Relaxed structures: P63/mmc Mg(10-10) on Fm-3m NaH(100)

8 cells of Mg(10-10) on 11 of NaH(100), with [1-21-6] along [01-2]; the film is strained by −1.4% and −4.0% in the plane and +1.9% along its normal. The learned potential PET-MAD placed the film on the substrate, for up to three pairs of terminations. DFT then relaxed up to 6 Å on each side of the interface, with the rest of the substrate held and the rest of the film rigid, and the same atoms of each slab alone.

The interface (H88Mg80Na88), relaxed in r2SCAN+rVV10:
256
Lattice="3.3651 10.0954 0 -10.0954 6.7302 0 0 0 44.8" pbc="T T F"
H -0.002 0.004 6.693
Na -1.68 1.683 6.714
H -3.367 3.369 6.693
H -0.002 3.369 6.693
Na -5.045 5.048 6.714
Na -1.68 5.048 6.714
H -6.732 6.734 6.693
H -3.367 6.734 6.693
H -0.002 6.734 6.693
Na -8.41 8.413 6.714
Na -5.045 8.413 6.714
Na -1.68 8.413 6.714
Na 1.685 8.413 6.714
H -6.732 10.099 6.693
H -3.367 10.099 6.693
H -0.002 10.099 6.693
Na -8.41 11.778 6.714
Na -5.045 11.778 6.714
Na -1.68 11.778 6.714
H -6.732 13.464 6.693
H -3.367 13.464 6.693
Na -5.045 15.143 6.714
H -1.68 1.69 9.089
Na -3.355 3.372 9.083
Na 0.01 3.372 9.083
H -5.045 5.055 9.089
H -1.68 5.055 9.089
H 1.685 5.055 9.089
Na -10.085 6.737 9.083
Na -6.72 6.737 9.083
Na -3.355 6.737 9.083
Na 0.01 6.737 9.083
H -8.41 8.42 9.089
H -5.045 8.42 9.089
H -1.68 8.42 9.089
H 1.685 8.42 9.089
Na -6.72 10.102 9.083
Na -3.355 10.102 9.083
Na 0.01 10.102 9.083
H -5.045 11.785 9.089
H -1.68 11.785 9.089
Na -6.72 13.467 9.083
Na -3.355 13.467 9.083
H -5.045 15.15 9.089
H 0 0 11.457
Na -1.683 1.683 11.457
H -3.365 3.365 11.457
H 0 3.365 11.457
Na -5.048 5.048 11.457
Na -1.683 5.048 11.457
Na 1.683 5.048 11.457
H -6.73 6.73 11.457
H -3.365 6.73 11.457
H 0 6.73 11.457
Na -8.413 8.413 11.457
Na -5.048 8.413 11.457
Na -1.683 8.413 11.457
Na 1.683 8.413 11.457
H -6.73 10.095 11.457
H -3.365 10.095 11.457
H 0 10.095 11.457
Na -5.048 11.778 11.457
Na -1.683 11.778 11.457
H -6.73 13.46 11.457
H -3.365 13.46 11.457
Na -5.048 15.143 11.457
Na 0 0 13.837
H -1.683 1.683 13.837
Na -3.365 3.365 13.837
Na 0 3.365 13.837
H -5.048 5.048 13.837
H -1.683 5.048 13.837
H 1.683 5.048 13.837
Na -6.73 6.73 13.837
Na -3.365 6.73 13.837
Na 0 6.73 13.837
H -8.413 8.413 13.837
H -5.048 8.413 13.837
H -1.683 8.413 13.837
H 1.683 8.413 13.837
Na -6.73 10.095 13.837
Na -3.365 10.095 13.837
Na 0 10.095 13.837
H -5.048 11.778 13.837
H -1.683 11.778 13.837
Na -6.73 13.46 13.837
Na -3.365 13.46 13.837
H -5.048 15.143 13.837
H 0 0 16.216
Na -1.683 1.683 16.216
H -3.365 3.365 16.216
H 0 3.365 16.216
Na -5.048 5.048 16.216
Na -1.683 5.048 16.216
Na 1.683 5.048 16.216
H -6.73 6.73 16.216
H -3.365 6.73 16.216
H 0 6.73 16.216
Na -8.413 8.413 16.216
Na -5.048 8.413 16.216
Na -1.683 8.413 16.216
Na 1.683 8.413 16.216
H -6.73 10.095 16.216
H -3.365 10.095 16.216
H 0 10.095 16.216
Na -5.048 11.778 16.216
Na -1.683 11.778 16.216
H -6.73 13.46 16.216
H -3.365 13.46 16.216
Na -5.048 15.143 16.216
Na 0 0 18.596
H -1.683 1.683 18.596
Na -3.365 3.365 18.596
Na 0 3.365 18.596
H -5.048 5.048 18.596
H -1.683 5.048 18.596
H 1.683 5.048 18.596
Na -6.73 6.73 18.596
Na -3.365 6.73 18.596
Na 0 6.73 18.596
H -8.413 8.413 18.596
H -5.048 8.413 18.596
H -1.683 8.413 18.596
H 1.683 8.413 18.596
Na -6.73 10.095 18.596
Na -3.365 10.095 18.596
Na 0 10.095 18.596
H -5.048 11.778 18.596
H -1.683 11.778 18.596
Na -6.73 13.46 18.596
Na -3.365 13.46 18.596
H -5.048 15.143 18.596
Na -5.025 5.054 20.937
H -6.726 6.74 20.944
Na -8.415 8.406 20.927
Na -1.67 8.398 20.936
Na -5.047 8.453 20.94
H -3.389 10.138 20.917
H 0.027 10.069 20.927
Na -1.701 11.793 20.934
Na -1.658 1.646 20.968
H 0.006 3.349 21.011
H -3.365 3.406 21.014
Na -1.695 5.035 20.977
H -10.08 6.721 20.963
H -3.366 6.678 20.991
H 0.003 6.695 21.016
Na 1.672 8.415 20.961
H -6.747 10.099 20.991
Na -8.407 11.764 20.993
Na -5.036 11.787 20.968
H -6.74 13.455 21.02
H -3.359 13.507 21.003
Na -5.074 15.152 20.972
H -1.655 8.396 23.127
H -5.053 8.496 23.136
H -1.737 11.804 23.142
H -1.613 1.609 23.18
Na -6.697 6.733 23.213
H -8.408 11.739 23.228
H -5.081 15.153 23.192
Na -3.336 10.058 23.31
Na -0.089 10.148 23.288
Na -0.011 3.343 23.388
Na -3.322 6.951 23.441
Na -6.699 13.432 23.396
Na -3.402 3.121 23.472
Na -0.063 6.634 23.608
Na -3.302 13.588 23.562
Na -6.671 10.111 23.707
Na 3.336 10.05 23.843
H -1.871 4.862 23.852
H -5.005 5.358 23.877
H -4.88 11.835 23.875
H 1.354 8.477 24.03
H -8.137 8.218 24.104
Mg -2.117 4.572 25.904
Mg -4.985 5.878 25.896
Mg -4.578 11.873 25.927
Mg -7.53 7.808 26.038
Mg 0.761 8.644 26.004
Mg -1.884 10.294 26.258
Mg 0.172 2.743 26.512
Mg -6.96 13.639 26.536
Mg -4.673 8.928 26.895
Mg -2.107 7.378 27.015
Mg 0.812 11.629 26.981
Mg -4.26 14.866 27.015
Mg -1.755 13.192 27.053
Mg 0.416 5.722 27.162
Mg -7.144 10.663 27.209
Mg -6.764 16.614 27.27
Mg -3.613 5.235 28.807
Mg -6.139 6.905 28.864
Mg -0.637 9.448 28.949
Mg -3.215 11.1 28.923
Mg -1.115 3.59 29.045
Mg 1.845 7.787 29.063
Mg -8.63 8.595 29.051
Mg -5.669 12.784 29.056
Mg -3.401 8.166 29.886
Mg -8.439 11.551 29.945
Mg -0.473 12.393 29.92
Mg -2.957 14.074 29.944
Mg -0.891 6.515 29.972
Mg -5.904 9.827 29.975
Mg 2.065 10.74 29.968
Mg -5.486 15.734 29.96
Mg 0.178 2.712 31.774
Mg -2.345 4.395 31.774
Mg -4.869 6.078 31.774
Mg -7.393 7.76 31.774
Mg 0.599 8.601 31.774
Mg -1.925 10.284 31.774
Mg -4.449 11.967 31.774
Mg -6.972 13.649 31.774
Mg 0.389 5.656 32.764
Mg -2.135 7.338 32.764
Mg -4.658 9.021 32.764
Mg -7.182 10.704 32.764
Mg 0.81 11.545 32.764
Mg -1.714 13.227 32.764
Mg -4.238 14.91 32.764
Mg -6.761 16.593 32.764
Mg -1.084 3.555 34.569
Mg -3.608 5.238 34.569
Mg -6.132 6.921 34.569
Mg 1.86 7.762 34.569
Mg -8.656 8.603 34.569
Mg -0.664 9.444 34.569
Mg -3.188 11.127 34.569
Mg -5.711 12.81 34.569
Mg -0.874 6.497 35.53
Mg -3.398 8.18 35.53
Mg -5.922 9.862 35.53
Mg 2.07 10.704 35.53
Mg -8.446 11.545 35.53
Mg -0.454 12.386 35.53
Mg -2.977 14.069 35.53
Mg -5.501 15.751 35.53
Mg 0.177 2.713 37.393
Mg -2.347 4.396 37.393
Mg -4.871 6.079 37.393
Mg -7.394 7.761 37.393
Mg 0.598 8.602 37.393
Mg -1.926 10.285 37.393
Mg -4.45 11.968 37.393
Mg -6.974 13.65 37.393
Mg 0.388 5.658 38.28
Mg -2.136 7.341 38.28
Mg -4.66 9.023 38.28
Mg -7.184 10.706 38.28
Mg 0.809 11.547 38.28
Mg -1.715 13.23 38.28
Mg -4.239 14.912 38.28
Mg -6.763 16.595 38.28

The strained slab of P63/mmc Mg(10-10) alone (Mg80), relaxed in r2SCAN+rVV10:
80
Lattice="3.3651 10.0954 0 -10.0954 6.7302 0 0 0 25.6" pbc="T T F"
Mg 0.181 2.713 6.707
Mg -2.343 4.395 6.707
Mg -4.867 6.078 6.707
Mg -7.39 7.76 6.707
Mg 0.602 8.602 6.707
Mg -1.922 10.284 6.707
Mg -4.446 11.967 6.707
Mg -6.97 13.649 6.707
Mg 0.391 5.657 7.619
Mg -2.132 7.34 7.619
Mg -4.656 9.022 7.619
Mg -7.18 10.705 7.619
Mg 0.812 11.546 7.619
Mg -1.712 13.229 7.619
Mg -4.236 14.911 7.619
Mg -6.76 16.594 7.619
Mg -1.082 3.554 9.509
Mg -3.606 5.236 9.509
Mg -6.129 6.919 9.509
Mg 1.863 7.76 9.509
Mg -8.653 8.601 9.509
Mg -0.661 9.443 9.509
Mg -3.185 11.125 9.509
Mg -5.709 12.808 9.509
Mg -0.871 6.498 10.487
Mg -3.395 8.181 10.487
Mg -5.919 9.863 10.487
Mg 2.073 10.704 10.487
Mg -8.443 11.546 10.487
Mg -0.451 12.387 10.487
Mg -2.974 14.069 10.487
Mg -5.498 15.752 10.487
Mg 0.179 2.713 12.304
Mg -2.345 4.396 12.304
Mg -4.869 6.078 12.304
Mg -7.393 7.761 12.304
Mg 0.6 8.602 12.304
Mg -1.924 10.284 12.304
Mg -4.448 11.967 12.304
Mg -6.972 13.65 12.304
Mg 0.39 5.656 13.294
Mg -2.134 7.339 13.294
Mg -4.658 9.021 13.294
Mg -7.182 10.704 13.294
Mg 0.811 11.545 13.294
Mg -1.713 13.228 13.294
Mg -4.237 14.91 13.294
Mg -6.761 16.593 13.294
Mg -1.084 3.556 15.099
Mg -3.607 5.239 15.099
Mg -6.131 6.921 15.099
Mg 1.861 7.762 15.099
Mg -8.655 8.604 15.099
Mg -0.663 9.445 15.099
Mg -3.187 11.127 15.099
Mg -5.711 12.81 15.099
Mg -0.874 6.498 16.06
Mg -3.397 8.18 16.06
Mg -5.921 9.863 16.06
Mg 2.071 10.704 16.06
Mg -8.445 11.545 16.06
Mg -0.453 12.386 16.06
Mg -2.977 14.069 16.06
Mg -5.501 15.752 16.06
Mg 0.178 2.714 17.923
Mg -2.346 4.396 17.923
Mg -4.87 6.079 17.923
Mg -7.394 7.762 17.923
Mg 0.598 8.603 17.923
Mg -1.926 10.285 17.923
Mg -4.449 11.968 17.923
Mg -6.973 13.651 17.923
Mg 0.388 5.659 18.81
Mg -2.135 7.341 18.81
Mg -4.659 9.024 18.81
Mg -7.183 10.706 18.81
Mg 0.809 11.547 18.81
Mg -1.715 13.23 18.81
Mg -4.239 14.913 18.81
Mg -6.762 16.595 18.81
